Relaxed structures from a DFT study of SiClOH adsorbed on Si-terminated Mo5Si3(110)

They can include metastable forms and reference structures, such as a clean host or a free molecule. Learned potentials proposed many of the starting structures, and made any amorphous part.

A slab (ClHMo30OSi25), relaxed in rev-vdW-DF2 with the first 21 atoms held:
58
Lattice="10.0396 0 0 -0.743 10.012 0 0 0 22.5" pbc="T T F"
Si 9.141 0.834 6
Si 7.344 2.503 6
Si 5.547 4.172 6
Si 3.75 5.84 6
Si 1.953 7.509 6
Si 0.156 9.178 6
Mo 6.842 0.161 7.01
Mo 1.4 1.508 7.01
Mo 3.248 3.498 7.01
Mo 7.846 4.845 7.01
Mo -0.346 6.835 7.01
Mo 4.251 8.183 7.01
Si 4.121 0.834 7.129
Si 0.527 4.172 7.129
Si 6.973 7.509 7.129
Mo 8.93 2.409 8.058
Mo 5.758 2.597 8.058
Mo 5.335 5.746 8.058
Mo 2.164 5.935 8.058
Mo 1.741 9.083 8.058
Mo 8.61 9.272 8.058
Mo 5.002 0.016 9.427
Si 0.78 0.832 9.38
Si 7.463 0.837 9.38
Mo 3.241 1.652 9.426
Mo 1.41 3.352 9.418
Si 3.876 4.167 9.38
Si 7.229 4.183 9.408
Mo -0.359 4.994 9.435
Mo 7.858 6.687 9.436
Si 0.269 7.499 9.407
Si 3.623 7.514 9.38
Mo 6.09 8.329 9.42
Mo 8.942 2.429 10.727
Mo 5.754 2.592 10.726
Mo 5.355 5.759 10.728
Mo 2.145 5.921 10.727
Mo 1.746 9.088 10.726
Mo 8.598 9.252 10.727
Mo 6.84 0.155 11.737
Mo 1.404 1.512 11.736
Mo 3.245 3.494 11.736
Mo 4.256 8.185 11.737
Si 4.122 0.834 11.833
Si 0.554 4.147 11.799
Si 6.95 7.53 11.804
Mo 7.815 4.809 11.871
Mo -0.312 6.869 11.87
Si 9.142 0.835 12.745
Si 3.749 5.839 12.745
Si 7.351 2.473 12.771
Si 5.518 4.175 12.772
Si 1.983 7.504 12.771
Si 0.15 9.206 12.771
Si 8.767 5.844 13.955
O 7.813 6.733 14.984
Cl -0.059 4.717 15.27
H 7.96 6.597 15.935

A slab (ClHMo30OSi25), relaxed in rev-vdW-DF2 with the first 21 atoms held:
58
Lattice="10.0396 0 0 -0.743 10.012 0 0 0 22.5" pbc="T T F"
Si 9.141 0.834 6
Si 7.344 2.503 6
Si 5.547 4.172 6
Si 3.75 5.84 6
Si 1.953 7.509 6
Si 0.156 9.178 6
Mo 6.842 0.161 7.01
Mo 1.4 1.508 7.01
Mo 3.248 3.498 7.01
Mo 7.846 4.845 7.01
Mo -0.346 6.835 7.01
Mo 4.251 8.183 7.01
Si 4.121 0.834 7.129
Si 0.527 4.172 7.129
Si 6.973 7.509 7.129
Mo 8.93 2.409 8.058
Mo 5.758 2.597 8.058
Mo 5.335 5.746 8.058
Mo 2.164 5.935 8.058
Mo 1.741 9.083 8.058
Mo 8.61 9.272 8.058
Mo 5.007 0.012 9.433
Si 0.772 0.839 9.381
Si 7.457 0.824 9.409
Mo 3.237 1.655 9.419
Mo 1.408 3.354 9.427
Si 3.869 4.174 9.381
Si 7.226 4.171 9.379
Mo -0.353 4.989 9.426
Mo 7.855 6.689 9.418
Si 0.281 7.504 9.379
Si 3.635 7.52 9.409
Mo 6.086 8.332 9.434
Mo 8.937 2.414 10.727
Mo 5.75 2.58 10.724
Mo 5.347 5.768 10.729
Mo 2.159 5.927 10.727
Mo 1.757 9.094 10.724
Mo 8.588 9.259 10.729
Mo 1.403 1.51 11.74
Mo 3.247 3.495 11.741
Mo 7.848 4.849 11.736
Mo -0.35 6.833 11.736
Si 4.097 0.857 11.787
Si 0.528 4.171 11.835
Si 6.999 7.485 11.799
Mo 6.873 0.194 11.871
Mo 4.219 8.15 11.87
Si 5.548 4.173 12.746
Si 0.154 9.176 12.746
Si 9.167 0.829 12.772
Si 7.338 2.532 12.77
Si 3.757 5.815 12.772
Si 1.923 7.513 12.77
Si 5.184 9.17 13.975
H 4.39 0.603 14.765
O 4.306 9.991 15.118
Cl 6.409 8.022 15.218

A slab (ClHMo30OSi25), relaxed in rev-vdW-DF2 with the first 21 atoms held:
58
Lattice="10.0396 0 0 -0.743 10.012 0 0 0 22.5" pbc="T T F"
Si 9.141 0.834 6
Si 7.344 2.503 6
Si 5.547 4.172 6
Si 3.75 5.84 6
Si 1.953 7.509 6
Si 0.156 9.178 6
Mo 6.842 0.161 7.01
Mo 1.4 1.508 7.01
Mo 3.248 3.498 7.01
Mo 7.846 4.845 7.01
Mo -0.346 6.835 7.01
Mo 4.251 8.183 7.01
Si 4.121 0.834 7.129
Si 0.527 4.172 7.129
Si 6.973 7.509 7.129
Mo 8.93 2.409 8.058
Mo 5.758 2.597 8.058
Mo 5.335 5.746 8.058
Mo 2.164 5.935 8.058
Mo 1.741 9.083 8.058
Mo 8.61 9.272 8.058
Si 0.767 0.844 9.376
Si 7.468 0.818 9.396
Mo 3.238 1.655 9.418
Mo 1.403 3.358 9.42
Si 3.865 4.178 9.374
Si 7.219 4.167 9.382
Mo -0.358 4.994 9.424
Mo 7.855 6.691 9.421
Si 0.286 7.511 9.382
Si 3.643 7.51 9.394
Mo 6.089 8.332 9.434
Mo 5.003 0.015 9.476
Mo 8.914 2.416 10.722
Mo 5.716 2.551 10.73
Mo 5.34 5.75 10.734
Mo 2.157 5.948 10.722
Mo 1.787 9.13 10.728
Mo 8.611 9.267 10.737
Mo 1.393 1.522 11.727
Mo 3.231 3.508 11.725
Mo 7.849 4.855 11.732
Mo -0.353 6.833 11.733
Mo 6.895 0.195 11.849
Si 0.522 4.176 11.823
Si 6.988 7.497 11.8
Mo 4.222 8.12 11.842
Si 4.038 0.926 11.935
Si 5.54 4.153 12.739
Si 0.18 9.186 12.746
Si 9.18 0.845 12.783
Si 7.327 2.53 12.765
Si 3.747 5.797 12.787
Si 1.927 7.522 12.764
Si 4.838 9.484 13.8
O 4.328 0.732 13.934
H 3.505 0.553 14.438
Cl 5.252 9.028 15.781

A slab (ClHMo30OSi25), relaxed in rev-vdW-DF2 with the first 21 atoms held:
58
Lattice="10.0396 0 0 -0.743 10.012 0 0 0 22.5" pbc="T T F"
Si 9.141 0.834 6
Si 7.344 2.503 6
Si 5.547 4.172 6
Si 3.75 5.84 6
Si 1.953 7.509 6
Si 0.156 9.178 6
Mo 6.842 0.161 7.01
Mo 1.4 1.508 7.01
Mo 3.248 3.498 7.01
Mo 7.846 4.845 7.01
Mo -0.346 6.835 7.01
Mo 4.251 8.183 7.01
Si 4.121 0.834 7.129
Si 0.527 4.172 7.129
Si 6.973 7.509 7.129
Mo 8.93 2.409 8.058
Mo 5.758 2.597 8.058
Mo 5.335 5.746 8.058
Mo 2.164 5.935 8.058
Mo 1.741 9.083 8.058
Mo 8.61 9.272 8.058
Mo 5.011 0.015 9.427
Si 0.784 0.827 9.371
Si 7.475 0.823 9.371
Mo 3.249 1.661 9.423
Mo 1.421 3.346 9.419
Si 3.868 4.18 9.372
Si 7.231 4.189 9.372
Mo 7.869 6.689 9.445
Si 0.282 7.497 9.386
Si 3.628 7.506 9.373
Mo 6.098 8.324 9.432
Mo -0.345 4.986 9.498
Mo 8.948 2.425 10.699
Mo 5.761 2.595 10.706
Mo 5.356 5.745 10.721
Mo 2.135 5.939 10.749
Mo 1.766 9.107 10.705
Mo 8.632 9.238 10.747
Mo 6.858 0.151 11.721
Mo 1.426 1.53 11.709
Mo 3.267 3.505 11.723
Mo 4.298 8.199 11.71
Si 4.134 0.843 11.834
Mo 7.785 4.799 11.836
Si 6.978 7.499 11.825
Si 0.592 4.138 11.864
Mo -0.315 6.929 11.854
Si 9.157 0.861 12.725
Si 7.324 2.446 12.747
Si 3.757 5.869 12.741
Si 5.5 4.163 12.803
Si 2.041 7.602 12.773
Si 0.233 9.267 12.803
Si 9.142 4.873 13.795
O 9.551 6.479 14.173
H 0.327 6.699 14.674
Cl 9.658 3.769 15.474
